Relaxed structures from a DFT study of Sc on Al's site at the top of the slip by [001] on (110) in RuAl (Pm-3m)

They can include metastable forms and reference structures, such as a clean host or a free molecule. Learned potentials proposed many of the starting structures, and made any amorphous part.

A guest at one site (Al59Ru60Sc, net moment 3 μB), relaxed in r2SCAN with the slip held:
120
Lattice="0 8.4377 0 -8.9495 0 0 -1.4916 0 21.4073" pbc="T T T"
Al -7.456 0 1.018
Al -4.477 0 1.019
Al -1.491 0 1.019
Ru -8.95 2.108 1.037
Ru -5.966 2.109 1.036
Ru -2.983 2.109 1.039
Al -7.458 4.219 1.009
Al -4.476 4.219 1.011
Al -1.491 4.219 1.01
Ru -8.95 6.329 1.037
Ru -5.966 6.328 1.036
Ru -2.983 6.328 1.039
Ru -8.947 0 3.121
Ru -5.967 0 3.121
Ru -2.983 0 3.119
Al -7.457 2.109 3.149
Ru -8.948 4.219 3.109
Ru -5.968 4.219 3.11
Ru -2.983 4.219 3.108
Al -7.457 6.329 3.149
Al -4.48 2.109 3.153
Al -1.488 2.109 3.153
Al -4.48 6.329 3.153
Al -1.488 6.329 3.153
Al -7.456 0 5.229
Al -4.484 0 5.224
Al -1.483 0 5.222
Al -7.457 4.219 5.21
Al -4.479 4.219 5.203
Al -1.488 4.219 5.201
Ru -8.939 2.109 5.263
Ru -5.977 2.109 5.263
Ru -2.984 2.106 5.25
Ru -8.939 6.329 5.263
Ru -5.977 6.329 5.263
Ru -2.984 6.331 5.25
Ru -8.951 0 7.336
Ru -5.965 0 7.341
Ru -2.983 0 7.321
Ru -8.953 4.219 7.309
Ru -5.963 4.219 7.311
Ru -2.982 4.219 7.296
Al -7.458 2.111 7.417
Al -4.468 2.109 7.358
Al -1.499 2.108 7.356
Al -7.458 6.327 7.417
Al -4.468 6.329 7.358
Al -1.499 6.33 7.356
Al -4.458 0 9.293
Al -1.507 0 9.292
Al -7.46 4.219 9.279
Al -4.426 4.219 9.275
Al -1.54 4.219 9.275
Sc -7.455 0 9.54
Ru -2.982 2.1 9.616
Ru -9.043 2.196 9.589
Ru -5.875 2.197 9.591
Ru -9.043 6.241 9.589
Ru -5.875 6.241 9.591
Ru -2.982 6.338 9.616
Ru -4.497 0 11.728
Ru -1.468 0 11.728
Ru -7.455 4.219 11.727
Ru -4.459 4.219 11.733
Ru -1.506 4.219 11.734
Ru -7.462 0 12.039
Al -8.955 2.116 12.046
Al -5.961 2.114 12.047
Al -8.955 6.322 12.046
Al -5.961 6.324 12.047
Al -2.983 2.093 12.058
Al -2.983 6.345 12.058
Al -8.991 0 14.038
Al -5.923 0 14.036
Al -2.983 0 13.969
Ru -7.459 2.115 14.036
Ru -4.472 2.118 14.027
Ru -1.495 2.117 14.028
Al -8.947 4.219 13.961
Al -5.969 4.219 13.96
Al -2.982 4.219 13.976
Ru -7.459 6.323 14.036
Ru -4.472 6.32 14.027
Ru -1.495 6.32 14.028
Ru -7.456 0 16.115
Ru -4.46 0 16.111
Ru -1.506 0 16.113
Al -8.952 2.107 16.138
Al -5.964 2.107 16.138
Al -2.984 2.116 16.138
Ru -7.457 4.219 16.087
Ru -4.481 4.219 16.091
Ru -1.487 4.219 16.094
Al -8.952 6.331 16.138
Al -5.964 6.331 16.138
Al -2.984 6.322 16.138
Al -8.953 0 18.212
Al -5.962 0 18.212
Al -2.983 0 18.221
Ru -7.459 2.108 18.239
Ru -4.475 2.111 18.242
Ru -1.491 2.112 18.242
Al -8.946 4.219 18.202
Al -5.967 4.219 18.202
Al -2.985 4.219 18.2
Ru -7.459 6.329 18.239
Ru -4.475 6.326 18.242
Ru -1.491 6.326 18.242
Ru -7.457 0 20.322
Ru -4.475 0 20.326
Ru -1.491 0 20.326
Al -8.949 2.109 20.342
Al -5.966 2.109 20.343
Al -2.983 2.11 20.343
Ru -7.458 4.219 20.316
Ru -4.476 4.219 20.318
Ru -1.492 4.219 20.316
Al -8.949 6.329 20.342
Al -5.966 6.328 20.343
Al -2.983 6.328 20.343

A guest at one site (Al59Ru60Sc, net moment 4.7 μB), relaxed in r2SCAN with the slip held:
120
Lattice="0 8.4377 0 -8.9495 0 0 -1.4916 0 21.4073" pbc="T T T"
Al -7.459 0.001 1.011
Ru -8.951 2.109 1.027
Ru -5.964 2.109 1.027
Ru -2.983 2.109 1.017
Al -7.459 4.218 1.011
Al -4.474 4.22 1.01
Al -1.492 4.22 1.011
Ru -8.948 6.328 1.034
Ru -5.966 6.328 1.034
Ru -2.983 6.328 1.034
Al -4.474 8.437 1.01
Al -1.492 8.437 1.011
Ru -5.966 -0.001 3.112
Al -7.459 2.109 3.132
Al -4.456 2.109 3.123
Al -1.51 2.109 3.123
Ru -8.95 4.22 3.113
Ru -5.966 4.219 3.112
Ru -2.983 4.223 3.111
Al -7.458 6.328 3.147
Ru -8.95 8.437 3.113
Ru -2.983 8.434 3.111
Al -4.475 6.328 3.153
Al -1.492 6.328 3.153
Al -7.457 0.007 5.221
Ru -8.996 2.109 5.199
Ru -5.92 2.109 5.197
Al -7.457 4.212 5.221
Al -4.465 4.23 5.217
Al -1.502 4.23 5.217
Al -4.465 8.427 5.217
Al -1.502 8.426 5.217
Ru -2.983 2.109 5.264
Ru -8.945 6.328 5.254
Ru -5.971 6.328 5.255
Ru -2.984 6.328 5.26
Ru -2.983 0.009 7.342
Ru -2.983 4.21 7.342
Ru -8.978 4.273 7.339
Ru -5.936 4.274 7.339
Ru -8.978 8.383 7.339
Ru -5.936 8.383 7.339
Sc -7.457 2.109 7.35
Al -4.478 2.109 7.388
Al -1.49 2.109 7.389
Al -7.459 6.328 7.39
Al -4.448 6.328 7.387
Al -1.52 6.328 7.385
Al -4.469 0.002 9.32
Al -1.496 0.005 9.319
Al -7.458 4.232 9.317
Al -4.469 4.217 9.32
Al -1.496 4.214 9.319
Al -7.458 8.425 9.317
Ru -2.985 2.109 9.621
Ru -8.962 6.328 9.624
Ru -5.959 6.328 9.625
Ru -2.981 6.328 9.623
Ru -8.962 2.109 9.675
Ru -5.95 2.109 9.673
Ru -7.456 0.009 11.759
Ru -4.469 -0.001 11.762
Ru -7.456 4.21 11.759
Ru -4.469 4.22 11.762
Ru -1.498 4.221 11.761
Ru -1.498 8.436 11.761
Al -8.955 2.109 12.091
Al -5.963 2.109 12.09
Al -2.982 2.109 12.067
Al -8.947 6.328 12.065
Al -5.968 6.328 12.066
Al -2.984 6.328 12.066
Ru -7.459 2.109 14.045
Ru -4.472 2.109 14.04
Ru -1.496 2.109 14.041
Al -8.95 4.221 13.979
Al -5.965 4.22 13.981
Al -2.982 4.221 13.984
Ru -7.459 6.328 14.031
Ru -4.476 6.328 14.033
Ru -1.492 6.328 14.032
Al -8.95 8.436 13.979
Al -5.965 8.436 13.981
Al -2.982 8.436 13.984
Ru -7.458 0 16.097
Ru -4.475 -0.001 16.098
Ru -1.49 0 16.097
Al -8.951 2.109 16.144
Al -5.966 2.109 16.144
Al -2.983 2.109 16.145
Ru -7.458 4.219 16.097
Ru -4.475 4.22 16.098
Ru -1.49 4.219 16.097
Al -8.95 6.328 16.139
Al -5.967 6.328 16.14
Al -2.983 6.328 16.139
Al -8.949 0 18.203
Al -5.967 0 18.202
Al -2.982 0 18.201
Ru -7.458 2.109 18.24
Ru -4.475 2.109 18.24
Ru -1.491 2.109 18.241
Al -8.949 4.219 18.203
Al -5.967 4.219 18.202
Al -2.982 4.219 18.201
Ru -7.459 6.328 18.241
Ru -4.475 6.328 18.241
Ru -1.492 6.328 18.241
Ru -7.458 -0.001 20.317
Ru -1.492 0 20.316
Al -8.949 2.109 20.338
Al -5.969 2.109 20.333
Al -2.981 2.109 20.334
Ru -7.458 4.219 20.317
Ru -4.475 4.22 20.315
Ru -1.492 4.219 20.316
Al -8.95 6.328 20.341
Al -5.966 6.328 20.342
Al -2.982 6.328 20.342
Ru -4.475 8.437 20.315

A guest at one site (Al59Ru60Sc, net moment 4.7 μB), relaxed in r2SCAN with the slip held:
120
Lattice="0 8.4377 0 -8.9495 0 0 -1.4916 0 21.4073" pbc="T T T"
Al -7.458 0 0.995
Al -4.457 0 0.986
Al -1.51 0 0.987
Ru -8.949 2.11 1.032
Ru -5.966 2.11 1.031
Ru -2.983 2.112 1.025
Al -7.458 4.219 1.009
Al -4.474 4.219 1.01
Al -1.493 4.219 1.011
Ru -8.949 6.327 1.032
Ru -5.966 6.328 1.031
Ru -2.983 6.325 1.025
Ru -8.994 0 3.058
Ru -5.922 0 3.057
Ru -2.984 0 3.121
Al -4.461 2.119 3.143
Al -1.506 2.119 3.142
Ru -8.949 4.219 3.113
Ru -5.967 4.219 3.112
Ru -2.983 4.219 3.113
Al -4.461 6.319 3.143
Al -1.506 6.319 3.142
Al -7.458 2.111 3.154
Al -7.458 6.327 3.154
Sc -7.458 0 5.226
Al -4.482 0 5.229
Al -1.484 0 5.229
Al -7.457 4.219 5.224
Al -4.444 4.219 5.228
Al -1.523 4.219 5.229
Ru -2.983 2.098 5.272
Ru -8.995 2.162 5.267
Ru -5.921 2.162 5.266
Ru -8.995 6.276 5.267
Ru -5.921 6.276 5.266
Ru -2.983 6.34 5.272
Ru -2.982 0 7.347
Ru -8.946 4.219 7.345
Ru -5.967 4.219 7.344
Ru -8.984 0 7.393
Ru -5.931 0 7.394
Al -7.459 2.107 7.387
Al -4.468 2.115 7.407
Al -1.501 2.116 7.408
Ru -2.983 4.219 7.352
Al -7.459 6.33 7.387
Al -4.468 6.323 7.407
Al -1.501 6.322 7.408
Al -7.458 0 9.326
Al -4.456 0 9.336
Al -1.51 0 9.337
Al -7.456 4.219 9.311
Al -4.483 4.219 9.314
Al -1.483 4.219 9.314
Ru -8.945 2.111 9.627
Ru -5.971 2.109 9.627
Ru -2.984 2.118 9.627
Ru -8.945 6.327 9.627
Ru -5.971 6.329 9.627
Ru -2.984 6.319 9.627
Ru -7.454 0 11.762
Ru -4.477 0 11.768
Ru -1.49 0 11.768
Ru -7.461 4.219 11.752
Ru -4.472 4.219 11.755
Ru -1.494 4.219 11.755
Al -8.949 2.11 12.064
Al -5.967 2.112 12.064
Al -2.984 2.109 12.067
Al -8.949 6.328 12.064
Al -5.967 6.325 12.064
Al -2.984 6.328 12.067
Al -8.948 0 13.979
Al -5.967 0 13.98
Al -2.982 0 13.98
Ru -7.459 2.111 14.03
Ru -4.476 2.11 14.03
Ru -1.491 2.11 14.03
Al -8.949 4.219 13.975
Al -5.965 4.219 13.975
Al -2.983 4.219 13.977
Ru -7.459 6.327 14.03
Ru -4.476 6.328 14.03
Ru -1.491 6.327 14.03
Ru -7.458 0 16.092
Ru -4.475 0 16.091
Ru -1.49 0 16.092
Al -8.95 2.109 16.136
Al -5.967 2.11 16.136
Al -2.983 2.109 16.135
Ru -7.459 4.219 16.092
Ru -4.475 4.219 16.093
Ru -1.49 4.219 16.092
Al -8.95 6.329 16.136
Al -5.967 6.328 16.136
Al -2.983 6.328 16.135
Al -8.949 0 18.196
Al -5.969 0 18.192
Al -2.98 0 18.191
Ru -7.458 2.11 18.237
Ru -4.475 2.11 18.236
Ru -1.492 2.11 18.237
Al -8.949 4.219 18.198
Al -5.967 4.219 18.198
Al -2.982 4.219 18.199
Ru -7.458 6.328 18.237
Ru -4.475 6.328 18.236
Ru -1.492 6.328 18.237
Ru -7.457 0 20.307
Ru -4.475 0 20.297
Ru -1.493 0 20.308
Al -8.949 2.108 20.338
Al -5.967 2.111 20.336
Al -2.981 2.111 20.336
Ru -7.46 4.219 20.313
Ru -4.476 4.219 20.312
Ru -1.49 4.219 20.313
Al -8.949 6.33 20.338
Al -5.967 6.327 20.336
Al -2.981 6.327 20.336

A guest at one site (Al59Ru60Sc, net moment 4.7 μB), relaxed in r2SCAN with the slip held:
120
Lattice="0 8.4377 0 -8.9495 0 0 -1.4916 0 21.4073" pbc="T T T"
Al -7.458 0.007 1.018
Ru -8.997 2.109 0.978
Ru -5.918 2.109 0.976
Ru -2.983 2.109 1.035
Al -7.458 4.212 1.018
Al -4.463 4.23 1
Al -1.504 4.23 0.999
Ru -8.944 6.328 1.033
Ru -5.971 6.328 1.033
Ru -2.983 6.328 1.031
Al -4.463 8.426 1
Al -1.504 8.427 0.999
Ru -2.983 0.013 3.122
Sc -7.458 2.109 3.15
Ru -2.983 4.206 3.122
Ru -8.995 4.273 3.122
Ru -5.92 4.273 3.123
Ru -8.995 8.383 3.122
Ru -5.92 8.383 3.123
Al -4.483 2.109 3.161
Al -1.484 2.109 3.161
Al -7.458 6.328 3.163
Al -4.442 6.328 3.16
Al -1.524 6.328 3.159
Al -7.459 -0.001 5.23
Al -7.459 4.219 5.23
Al -4.461 4.228 5.244
Al -1.505 4.228 5.243
Al -4.461 8.429 5.244
Al -1.505 8.429 5.243
Ru -8.992 2.109 5.333
Ru -5.925 2.109 5.333
Ru -2.983 2.109 5.273
Ru -8.949 6.328 5.279
Ru -5.967 6.328 5.279
Ru -2.983 6.328 5.28
Ru -8.949 4.22 7.346
Ru -5.966 4.22 7.346
Ru -8.949 8.437 7.346
Ru -5.966 8.436 7.346
Al -7.459 2.109 7.411
Al -4.46 2.109 7.419
Al -1.508 2.109 7.42
Ru -2.982 4.222 7.355
Al -7.459 6.328 7.398
Al -4.475 6.328 7.396
Al -1.491 6.328 7.397
Ru -2.982 8.434 7.355
Al -7.458 0.001 9.312
Al -7.458 4.217 9.312
Al -4.478 4.221 9.316
Al -1.488 4.221 9.316
Al -4.478 8.436 9.316
Al -1.488 8.436 9.316
Ru -8.95 2.109 9.624
Ru -5.968 2.109 9.625
Ru -2.984 2.109 9.627
Ru -8.943 6.328 9.622
Ru -5.97 6.328 9.621
Ru -2.984 6.328 9.621
Ru -7.459 0 11.751
Ru -4.475 0 11.754
Ru -1.49 0 11.754
Ru -7.459 4.219 11.751
Ru -4.475 4.219 11.754
Ru -1.49 4.219 11.754
Al -8.949 2.109 12.06
Al -5.967 2.109 12.06
Al -2.983 2.109 12.063
Al -8.95 6.328 12.061
Al -5.967 6.328 12.06
Al -2.984 6.328 12.06
Al -8.948 0 13.973
Al -5.966 0 13.972
Al -2.982 0 13.973
Ru -7.459 2.109 14.023
Ru -4.476 2.109 14.024
Ru -1.491 2.109 14.023
Al -8.948 4.219 13.973
Al -5.966 4.219 13.972
Al -2.982 4.219 13.973
Ru -7.459 6.328 14.026
Ru -4.476 6.328 14.026
Ru -1.492 6.328 14.026
Ru -7.458 -0.001 16.088
Ru -4.475 -0.001 16.087
Ru -1.491 0 16.088
Al -8.949 2.109 16.128
Al -5.97 2.109 16.126
Al -2.981 2.109 16.125
Ru -7.458 4.219 16.088
Ru -4.475 4.22 16.087
Ru -1.491 4.219 16.088
Al -8.95 6.328 16.132
Al -5.967 6.328 16.134
Al -2.983 6.328 16.134
Al -8.949 0.001 18.194
Ru -7.458 2.109 18.227
Ru -4.474 2.109 18.217
Ru -1.492 2.109 18.227
Al -8.949 4.218 18.194
Al -5.968 4.22 18.193
Al -2.982 4.22 18.193
Ru -7.46 6.328 18.234
Ru -4.475 6.328 18.235
Ru -1.49 6.328 18.235
Al -5.968 8.437 18.193
Al -2.982 8.436 18.193
Al -8.949 2.109 20.325
Al -5.95 2.109 20.31
Al -2.999 2.109 20.311
Ru -7.46 4.22 20.31
Ru -4.475 4.222 20.304
Ru -1.49 4.221 20.309
Al -8.949 6.328 20.337
Al -5.967 6.328 20.339
Al -2.982 6.328 20.339
Ru -7.46 8.437 20.31
Ru -4.475 8.434 20.304
Ru -1.49 8.436 20.309

A guest at one site (Al59Ru60Sc, net moment 4.7 μB), relaxed in r2SCAN with the slip held:
120
Lattice="0 8.4377 0 -8.9495 0 0 -1.4916 0 21.4073" pbc="T T T"
Sc -7.458 0 1.028
Al -4.481 0 1.015
Al -1.485 0 1.015
Ru -2.983 2.097 1.041
Ru -8.995 2.162 1.041
Ru -5.921 2.163 1.041
Al -7.458 4.219 1.015
Al -4.444 4.219 1.018
Al -1.523 4.219 1.017
Ru -8.995 6.275 1.041
Ru -5.921 6.275 1.041
Ru -2.983 6.34 1.041
Ru -2.982 0 3.123
Ru -8.944 4.219 3.129
Ru -5.971 4.219 3.129
Ru -2.982 4.219 3.131
Ru -8.999 0 3.187
Ru -5.917 0 3.187
Al -7.459 2.103 3.161
Al -4.463 2.122 3.177
Al -1.504 2.121 3.177
Al -7.459 6.335 3.161
Al -4.463 6.316 3.177
Al -1.504 6.316 3.177
Al -7.458 0 5.246
Al -7.458 4.219 5.236
Al -4.474 4.219 5.231
Al -1.491 4.219 5.231
Al -4.456 0 5.258
Al -1.509 0 5.259
Ru -8.947 2.111 5.279
Ru -5.969 2.111 5.279
Ru -2.984 2.113 5.284
Ru -8.947 6.327 5.279
Ru -5.969 6.327 5.279
Ru -2.984 6.325 5.284
Ru -8.949 0 7.35
Ru -5.966 0 7.349
Ru -8.95 4.219 7.343
Ru -5.965 4.219 7.342
Ru -2.982 4.219 7.344
Ru -2.983 0 7.358
Al -7.459 2.109 7.397
Al -4.476 2.11 7.397
Al -1.492 2.109 7.397
Al -7.459 6.328 7.397
Al -4.476 6.328 7.397
Al -1.492 6.328 7.397
Al -7.458 0 9.312
Al -4.477 0 9.316
Al -1.489 0 9.316
Al -7.458 4.219 9.308
Al -4.475 4.219 9.308
Al -1.492 4.219 9.309
Ru -8.949 2.11 9.617
Ru -5.966 2.11 9.617
Ru -2.984 2.111 9.618
Ru -8.949 6.328 9.617
Ru -5.966 6.328 9.617
Ru -2.984 6.327 9.618
Ru -7.457 0 11.749
Ru -7.458 4.219 11.748
Ru -4.474 4.219 11.747
Ru -1.494 4.219 11.749
Ru -4.476 0 11.751
Ru -1.489 0 11.752
Al -8.95 2.11 12.055
Al -5.966 2.11 12.056
Al -2.984 2.109 12.056
Al -8.95 6.327 12.055
Al -5.966 6.327 12.056
Al -2.984 6.329 12.056
Al -8.948 0 13.967
Al -5.969 0 13.964
Al -2.98 0 13.963
Ru -7.459 2.11 14.02
Ru -4.475 2.11 14.021
Ru -1.492 2.11 14.02
Al -8.95 4.219 13.968
Al -5.966 4.219 13.969
Al -2.982 4.219 13.97
Ru -7.459 6.327 14.02
Ru -4.475 6.328 14.021
Ru -1.492 6.328 14.02
Ru -7.457 0 16.08
Ru -4.474 0 16.071
Ru -1.492 0 16.08
Al -8.95 2.108 16.128
Al -5.968 2.11 16.128
Al -2.981 2.111 16.128
Ru -7.459 4.219 16.085
Ru -4.475 4.219 16.085
Ru -1.49 4.219 16.086
Al -8.95 6.33 16.128
Al -5.968 6.327 16.128
Al -2.981 6.327 16.128
Al -8.95 0 18.18
Al -5.952 0 18.169
Al -2.996 0 18.171
Ru -7.46 2.112 18.231
Ru -4.475 2.111 18.225
Ru -1.49 2.112 18.232
Al -8.949 4.219 18.193
Al -5.966 4.219 18.194
Al -2.985 4.219 18.194
Ru -7.46 6.326 18.231
Ru -4.475 6.326 18.225
Ru -1.49 6.326 18.232
Ru -7.415 0 20.257
Ru -4.476 0 20.313
Ru -1.534 0 20.258
Al -8.949 2.109 20.342
Al -5.954 2.119 20.328
Al -2.995 2.118 20.328
Ru -7.458 4.219 20.311
Ru -4.476 4.219 20.309
Ru -1.492 4.219 20.311
Al -8.949 6.329 20.342
Al -5.954 6.319 20.328
Al -2.995 6.319 20.328
